Relaxed structures: R-3 MnTiO3(01-12) on P63mc GaN(11-20)

1 cell of MnTiO3(01-12) on 1 of GaN(11-20), with [2-1-10] along [0001]; the film is strained by +1.4% and −0.9% in the plane and −0.1% along its normal. The learned potential PET-MAD placed the film on the substrate, for up to three pairs of terminations. DFT then relaxed up to 6 Å on each side of the interface, with the rest of the substrate held and the rest of the film rigid, and the same atoms of each slab alone.

The interface (24 Ga, 10 Mn, 24 N, 30 O and 10 Ti atoms), relaxed in r2SCAN+rVV10:
98
Lattice="5.1828 0 0 0 5.512 0 0 0 50.4" pbc="T T F"
N 3.25 0.934 7.216
N 0.658 4.575 7.216
Ga 5.057 0.725 7.444
Ga 2.465 4.783 7.442
N 0.642 1.835 8.803
Ga 2.592 1.857 8.764
N 3.233 3.675 8.803
Ga 5.181 3.653 8.764
N 3.223 0.927 10.392
Ga 5.177 0.911 10.42
N 0.632 4.583 10.392
Ga 2.586 4.6 10.42
N 0.639 1.837 11.987
Ga 2.591 1.837 11.987
Ga 0 3.675 11.987
N 3.23 3.675 11.987
Ga 0 0.919 13.578
N 3.23 0.919 13.578
N 0.639 4.593 13.578
Ga 2.591 4.593 13.578
N 0.639 1.837 15.169
Ga 2.591 1.837 15.169
Ga 0 3.675 15.169
N 3.23 3.675 15.169
Ga 0 0.919 16.76
N 3.23 0.919 16.76
N 0.639 4.593 16.76
Ga 2.591 4.593 16.76
N 0.639 1.837 18.352
Ga 2.591 1.837 18.352
Ga 0 3.675 18.352
N 3.23 3.675 18.352
Ga 0.003 0.917 19.942
N 3.235 0.917 19.935
N 0.643 4.596 19.931
Ga 2.591 4.597 19.924
N 0.648 1.83 21.537
Ga 2.601 1.843 21.516
N 3.236 3.672 21.488
Ga 5.181 3.665 21.505
Ga 0.021 0.894 23.133
N 3.26 0.902 23.098
N 0.648 4.582 23.091
Ga 2.588 4.598 23.074
Ga 2.64 1.881 24.624
Ga 5.137 3.621 24.611
N 3.211 3.665 24.573
N 0.71 1.791 24.731
O 5.113 4.699 26.16
O 3.665 1.616 26.255
Ti 0.284 1.035 26.577
Mn 2.988 4.071 26.585
O 1.341 2.471 27.33
O 1.894 5.509 27.477
Ti 2.89 1.427 28.138
Mn 0.384 4.062 28.193
O 4.607 0.667 28.415
O 3.62 3.347 28.541
O 2.244 1.557 29.89
O 1.258 4.251 30.059
Mn 0.359 0.737 30.271
Ti 2.951 3.482 30.316
O 3.968 4.865 31.048
O 4.527 2.339 31.119
Mn 2.954 1.009 31.891
Ti 0.363 3.699 31.876
O 2.064 2.929 32.135
O 1.046 0.206 32.345
O 4.864 3.836 33.594
O 3.849 1.109 33.804
Mn 2.959 3.029 34.048
Ti 0.366 0.339 34.063
O 1.382 1.731 34.796
O 1.94 4.636 34.892
Ti 2.955 0.516 35.625
Mn 0.362 3.337 35.64
O 4.655 5.258 35.884
O 3.638 2.535 36.094
O 2.272 0.653 37.343
O 1.258 3.437 37.553
Ti 2.957 2.667 37.812
Mn 0.368 5.358 37.797
O 3.973 4.06 38.545
O 4.531 1.453 38.641
Mn 2.949 0.155 39.3
Ti 0.361 2.853 39.337
O 2.075 2.106 39.628
O 1.102 4.834 39.774
O 4.824 2.989 41.015
O 3.845 0.156 41.11
Mn 2.902 2.337 41.502
Ti 0.493 4.946 41.522
O 1.351 0.915 42.235
O 1.858 3.848 42.374
Ti 3.176 5.409 42.807
Mn 0.226 2.501 42.913
O 4.594 4.382 43.225
O 3.707 1.54 43.319

The strained slab of R-3 MnTiO3(01-12) alone (10 Mn, 30 O and 10 Ti atoms), relaxed in r2SCAN+rVV10:
50
Lattice="5.1828 0 0 0 5.512 0 0 0 30.24" pbc="T T F"
O 4.864 4.84 6.495
O 3.917 1.989 6.648
Mn 3.122 3.921 6.878
Ti 0.175 0.978 7.07
O 1.45 2.5 7.464
O 1.993 5.481 7.661
Ti 2.86 1.46 8.346
Mn 0.424 4.004 8.4
O 4.648 0.719 8.768
O 3.665 3.389 8.893
O 2.241 1.569 10.11
O 1.252 4.251 10.313
Mn 0.385 0.734 10.608
Ti 2.958 3.499 10.6
O 4.526 2.338 11.413
O 3.97 4.875 11.353
Ti 0.37 3.699 12.14
Mn 2.96 1.009 12.155
O 2.07 2.929 12.399
O 1.053 0.206 12.609
O 4.87 3.836 13.858
O 3.856 1.109 14.068
Ti 0.373 0.339 14.327
Mn 2.966 3.029 14.312
O 1.389 1.731 15.06
O 1.947 4.636 15.156
Ti 2.961 0.516 15.889
Mn 0.369 3.337 15.904
O 4.662 5.258 16.148
O 3.644 2.535 16.357
O 2.279 0.653 17.607
O 1.264 3.437 17.817
Ti 2.964 2.667 18.075
Mn 0.375 5.358 18.061
O 3.98 4.06 18.809
O 4.538 1.453 18.905
Mn 2.956 0.155 19.563
Ti 0.368 2.853 19.6
O 2.082 2.106 19.892
O 1.109 4.834 20.038
O 4.831 2.989 21.279
O 3.852 0.156 21.374
Mn 2.909 2.337 21.766
Ti 0.499 4.946 21.786
O 1.358 0.915 22.499
O 1.864 3.848 22.638
Ti 3.183 5.409 23.071
Mn 0.232 2.501 23.177
O 4.6 4.382 23.489
O 3.714 1.54 23.583
